Relaxed structures from a DFT study of these cases:
- Ta (Im-3m)
- pseudomorphic Ta on Pd(110)

They can include metastable forms and reference structures, such as a clean host or a free molecule. Learned potentials proposed many of the starting structures, and made any amorphous part.

Whole layers (Pd11Ta, net moment 4.2 μB), relaxed in r2SCAN+rVV10 with the first 3 atoms held:
12
Lattice="2.7509 0 0 0 3.8904 0 0 0 35.8" pbc="T T F"
Pd 0 0 2
Pd 1.375 1.945 3.376
Pd 0 0 4.751
Pd 1.375 1.945 6.141
Pd 0 0 7.505
Pd 1.375 1.945 8.889
Pd 0 0 10.272
Pd 1.375 1.945 11.656
Pd 0 0 13.034
Pd 1.375 1.945 14.456
Pd 0 0 15.878
Ta 1.375 1.945 17.036

Whole layers (Pd11Ta, net moment 0.7 μB), relaxed in PBEsol with the first 3 atoms held:
12
Lattice="2.7403 0 0 0 3.8754 0 0 0 35.6618" pbc="T T F"
Pd 0 0 1.992
Pd 1.37 1.938 3.362
Pd 0 0 4.733
Pd 1.37 1.938 6.112
Pd 0 0 7.475
Pd 1.37 1.938 8.848
Pd 0 0 10.226
Pd 1.37 1.938 11.602
Pd 0 0 12.97
Pd 1.37 1.938 14.382
Pd 0 0 15.804
Ta 1.37 1.938 16.962

Whole layers (Pd11Ta, net moment 0.7 μB), relaxed in rev-vdW-DF2 with the first 3 atoms held:
12
Lattice="2.769 0 0 0 3.916 0 0 0 36.0356" pbc="T T F"
Pd 0 0 2.013
Pd 1.385 1.958 3.398
Pd 0 0 4.782
Pd 1.385 1.958 6.177
Pd 0 0 7.554
Pd 1.385 1.958 8.941
Pd 0 0 10.333
Pd 1.385 1.958 11.725
Pd 0 0 13.105
Pd 1.385 1.958 14.533
Pd 0 0 15.972
Ta 1.385 1.958 17.122

Whole layers (Pd11Ta, net moment 2.9 μB), relaxed in RPBE with the first 3 atoms held:
12
Lattice="2.8144 0 0 0 3.9801 0 0 0 36.6255" pbc="T T F"
Pd 0 0 2.046
Pd 1.407 1.99 3.453
Pd 0 0 4.86
Pd 1.407 1.99 6.28
Pd 0 0 7.676
Pd 1.407 1.99 9.089
Pd 0 0 10.504
Pd 1.407 1.99 11.92
Pd 0 0 13.324
Pd 1.407 1.99 14.786
Pd 0 0 16.247
Ta 1.407 1.99 17.373

Whole layers (Pd11Ta2), relaxed in PBEsol with the first 3 atoms held:
13
Lattice="2.7403 0 0 0 3.8754 0 0 0 35.6618" pbc="T T F"
Pd 0 0 1.992
Pd 1.37 1.938 3.362
Pd 0 0 4.733
Pd 1.369 1.938 6.112
Pd 2.738 0 7.474
Pd 1.367 1.938 8.847
Pd 2.736 0 10.225
Pd 1.365 1.938 11.592
Pd 2.735 0 12.98
Pd 1.364 1.938 14.369
Pd 2.735 0 15.775
Ta 1.365 1.938 17.099
Ta 2.735 0 18.719

Whole layers (Pd11Ta2), relaxed in rev-vdW-DF2 with the first 3 atoms held:
13
Lattice="2.769 0 0 0 3.916 0 0 0 36.0356" pbc="T T F"
Pd 0 0 2.013
Pd 1.385 1.958 3.398
Pd 0 0 4.782
Pd 1.384 1.958 6.176
Pd 0 0 7.553
Pd 1.384 1.958 8.939
Pd 0 0 10.332
Pd 1.384 1.958 11.714
Pd 0 0 13.115
Pd 1.384 1.958 14.521
Pd 0 0 15.939
Ta 1.384 1.958 17.267
Ta 0 0 18.883

Whole layers (Pd11Ta2, net moment 2.4 μB), relaxed in RPBE with the first 3 atoms held:
13
Lattice="2.8144 0 0 0 3.9801 0 0 0 36.6255" pbc="T T F"
Pd 0 0 2.046
Pd 1.407 1.99 3.453
Pd 0 0 4.86
Pd 1.408 1.99 6.28
Pd 0.001 0 7.676
Pd 1.409 1.99 9.087
Pd 0.003 0 10.503
Pd 1.41 1.99 11.908
Pd 0.003 0 13.335
Pd 1.409 1.99 14.768
Pd 0.001 0 16.205
Ta 1.407 1.99 17.539
Ta 0 0 19.145

Whole layers (Pd11Ta2, net moment 3.9 μB), relaxed in r2SCAN+rVV10 with the first 3 atoms held:
13
Lattice="2.7509 0 0 0 3.8904 0 0 0 35.8" pbc="T T F"
Pd 0 0 2
Pd 1.375 1.945 3.376
Pd 0 0 4.751
Pd 1.377 1.945 6.141
Pd 0.003 0 7.505
Pd 1.38 1.945 8.888
Pd 0.005 0 10.271
Pd 1.382 1.945 11.646
Pd 0.008 0 13.041
Pd 1.384 1.945 14.439
Pd 0.009 0 15.849
Ta 1.385 1.945 17.176
Ta 0.01 0 18.808

Whole layers (Pd11Ta2, net moment 2.8 μB), relaxed in r2SCAN+rVV10 with the first 3 atoms held:
13
Lattice="2.7509 0 0 0 3.8904 0 0 0 35.8" pbc="T T F"
Pd 0 0 2
Pd 1.375 1.945 3.376
Pd 0 0 4.751
Pd 1.375 1.945 6.141
Pd 0 0 7.506
Pd 1.375 1.945 8.888
Pd 0 0 10.271
Pd 1.375 1.945 11.646
Pd 0 0 13.042
Pd 1.375 1.945 14.44
Pd 0 0 15.894
Ta 1.375 1.945 17.098
Ta 1.375 0 18.973

Whole layers (Pd11Ta2, net moment 4.1 μB), relaxed in r2SCAN+rVV10 with the first 3 atoms held:
13
Lattice="2.7509 0 0 0 3.8904 0 0 0 35.8" pbc="T T F"
Pd 0 0 2
Pd 1.375 1.945 3.376
Pd 0 0 4.751
Pd 1.375 1.945 6.141
Pd 0 0 7.504
Pd 1.375 1.945 8.89
Pd 0 0 10.265
Pd 1.375 1.945 11.651
Pd 0 0 13.023
Pd 1.375 1.945 14.459
Pd 0 0 15.755
Ta 0 1.945 17.358
Ta 1.375 0 18.939

Whole layers (Pd11Ta2, net moment 4.6 μB), relaxed in r2SCAN+rVV10 with the first 3 atoms held:
13
Lattice="2.7509 0 0 0 3.8904 0 0 0 35.8" pbc="T T F"
Pd 0 0 2
Pd 1.375 1.945 3.376
Pd 0 0 4.751
Pd 1.375 1.945 6.142
Pd 0 0 7.504
Pd 1.375 1.945 8.89
Pd 0 0 10.266
Pd 1.375 1.945 11.649
Pd 0 0 13.023
Pd 1.375 1.945 14.455
Pd 0 0 15.742
Ta 0 1.945 17.3
Ta 0 0 19.166

Whole layers (Pd11Ta3), relaxed in PBEsol with the first 3 atoms held:
14
Lattice="2.7403 0 0 0 3.8754 0 0 0 35.6618" pbc="T T F"
Pd 0 0 1.992
Pd 1.37 1.938 3.362
Pd 0 0 4.733
Pd 1.37 1.938 6.112
Pd 0 0 7.474
Pd 1.37 1.938 8.846
Pd 0 0 10.224
Pd 1.37 1.938 11.591
Pd 0 0 12.979
Pd 1.37 1.938 14.37
Pd 0 0 15.793
Ta 1.37 1.938 17.059
Ta 0 0 18.775
Ta 1.37 1.938 20.268

Whole layers (Pd11Ta3), relaxed in rev-vdW-DF2 with the first 3 atoms held:
14
Lattice="2.769 0 0 0 3.916 0 0 0 36.0356" pbc="T T F"
Pd 0 0 2.013
Pd 1.385 1.958 3.398
Pd 0 0 4.782
Pd 1.384 1.958 6.177
Pd 2.768 0 7.552
Pd 1.383 1.958 8.94
Pd 2.766 0 10.332
Pd 1.381 1.958 11.713
Pd 2.765 0 13.116
Pd 1.38 1.958 14.524
Pd 2.764 0 15.96
Ta 1.38 1.958 17.226
Ta 2.764 0 18.947
Ta 1.38 1.958 20.434

Whole layers (Pd11Ta3, net moment 2.5 μB), relaxed in RPBE with the first 3 atoms held:
14
Lattice="2.8144 0 0 0 3.9801 0 0 0 36.6255" pbc="T T F"
Pd 0 0 2.046
Pd 1.407 1.99 3.453
Pd 0 0 4.86
Pd 1.407 1.99 6.28
Pd 2.814 0 7.675
Pd 1.406 1.99 9.087
Pd 2.813 0 10.503
Pd 1.406 1.99 11.907
Pd 2.813 0 13.335
Pd 1.406 1.99 14.772
Pd 2.813 0 16.229
Ta 1.406 1.99 17.493
Ta 2.813 0 19.225
Ta 1.406 1.99 20.697

Whole layers (Pd11Ta3, net moment 3 μB), relaxed in r2SCAN+rVV10 with the first 3 atoms held:
14
Lattice="2.7509 0 0 0 3.8904 0 0 0 35.8" pbc="T T F"
Pd 0 0 2
Pd 1.375 1.945 3.376
Pd 0 0 4.751
Pd 1.375 1.945 6.141
Pd 0 0 7.505
Pd 1.375 1.945 8.888
Pd 0 0 10.271
Pd 1.375 1.945 11.645
Pd 0 0 13.039
Pd 1.375 1.945 14.44
Pd 0 0 15.885
Ta 1.375 1.945 17.087
Ta 1.375 0 18.933
Ta 1.375 1.945 20.71

Whole layers (Pd11Ta3, net moment 4 μB), relaxed in r2SCAN+rVV10 with the first 3 atoms held:
14
Lattice="2.7509 0 0 0 3.8904 0 0 0 35.8" pbc="T T F"
Pd 0 0 2
Pd 1.375 1.945 3.376
Pd 0 0 4.751
Pd 1.376 1.945 6.141
Pd 0.001 0 7.505
Pd 1.378 1.945 8.887
Pd 0.003 0 10.271
Pd 1.379 1.945 11.644
Pd 0.004 0 13.042
Pd 1.38 1.945 14.44
Pd 0.005 0 15.864
Ta 1.38 1.945 17.139
Ta 0.005 0 18.848
Ta 1.381 1.945 20.36

Whole layers (Pd11Ta3, net moment 4 μB), relaxed in r2SCAN+rVV10 with the first 3 atoms held:
14
Lattice="2.7509 0 0 0 3.8904 0 0 0 35.8" pbc="T T F"
Pd 0 0 2
Pd 1.375 1.945 3.376
Pd 0 0 4.751
Pd 1.375 1.945 6.141
Pd 0 0 7.504
Pd 1.375 1.945 8.891
Pd 0 0 10.265
Pd 1.375 1.945 11.651
Pd 0 0 13.02
Pd 1.375 1.945 14.459
Pd 0 0 15.743
Ta 0 1.945 17.322
Ta 1.375 0 18.793
Ta 1.375 1.945 20.597

Whole layers (Pd11Ta3, net moment 3 μB), relaxed in r2SCAN+rVV10 with the first 3 atoms held:
14
Lattice="2.7509 0 0 0 3.8904 0 0 0 35.8" pbc="T T F"
Pd 0 0 2
Pd 1.375 1.945 3.376
Pd 0 0 4.751
Pd 1.375 1.945 6.141
Pd 0 0 7.503
Pd 1.375 1.945 8.889
Pd 0 0 10.265
Pd 1.375 1.945 11.648
Pd 0 0 13.021
Pd 1.375 1.945 14.46
Pd 0 0 15.74
Ta 0 1.945 17.284
Ta 0 0 19.155
Ta 1.375 1.945 20.565

Whole layers (Pd11Ta3, net moment 3.1 μB), relaxed in r2SCAN+rVV10 with the first 3 atoms held:
14
Lattice="2.7509 0 0 0 3.8904 0 0 0 35.8" pbc="T T F"
Pd 0 0 2
Pd 1.375 1.945 3.376
Pd 0 0 4.751
Pd 1.375 1.945 6.141
Pd 0 0 7.504
Pd 1.375 1.945 8.891
Pd 0 0 10.264
Pd 1.375 1.945 11.651
Pd 0 0 13.022
Pd 1.375 1.945 14.457
Pd 0 0 15.744
Ta 0 1.945 17.303
Ta 0 0 19.135
Ta 0 1.945 20.917

Whole layers (Pd11Ta, net moment 3.2 μB), relaxed in r2SCAN+rVV10 with the first 3 atoms held:
12
Lattice="2.7509 0 0 0 3.8904 0 0 0 35.8" pbc="T T F"
Pd 0 0 2
Pd 1.375 1.945 3.376
Pd 0 0 4.751
Pd 1.375 1.945 6.141
Pd 0 0 7.505
Pd 1.375 1.945 8.896
Pd 0 0 10.273
Pd 1.375 1.945 11.654
Pd 0 0 13.083
Pd 1.375 1.945 14.434
Ta 0 0 15.757
Pd 1.375 1.945 17.209

Whole layers (Pd11Ta), relaxed in PBEsol with the first 3 atoms held:
12
Lattice="2.7403 0 0 0 3.8754 0 0 0 35.6618" pbc="T T F"
Pd 0 0 1.992
Pd 1.37 1.938 3.362
Pd 0 0 4.733
Pd 1.37 1.938 6.113
Pd 0 0 7.475
Pd 1.37 1.938 8.857
Pd 0 0 10.229
Pd 1.37 1.938 11.601
Pd 0 0 13.019
Pd 1.37 1.938 14.369
Ta 0 0 15.698
Pd 1.37 1.938 17.133

Whole layers (Pd11Ta), relaxed in rev-vdW-DF2 with the first 3 atoms held:
12
Lattice="2.769 0 0 0 3.916 0 0 0 36.0356" pbc="T T F"
Pd 0 0 2.013
Pd 1.385 1.958 3.398
Pd 0 0 4.782
Pd 1.385 1.958 6.178
Pd 0 0 7.554
Pd 1.385 1.958 8.95
Pd 0 0 10.337
Pd 1.385 1.958 11.723
Pd 0 0 13.158
Pd 1.385 1.958 14.517
Ta 0 0 15.844
Pd 1.385 1.958 17.298

Whole layers (Pd11Ta, net moment 2.1 μB), relaxed in RPBE with the first 3 atoms held:
12
Lattice="2.8144 0 0 0 3.9801 0 0 0 36.6255" pbc="T T F"
Pd 0 0 2.046
Pd 1.407 1.99 3.453
Pd 0 0 4.86
Pd 1.407 1.99 6.28
Pd 0 0 7.676
Pd 1.407 1.99 9.097
Pd 0 0 10.506
Pd 1.407 1.99 11.916
Pd 0 0 13.383
Pd 1.407 1.99 14.757
Ta 0 0 16.074
Pd 1.407 1.99 17.553
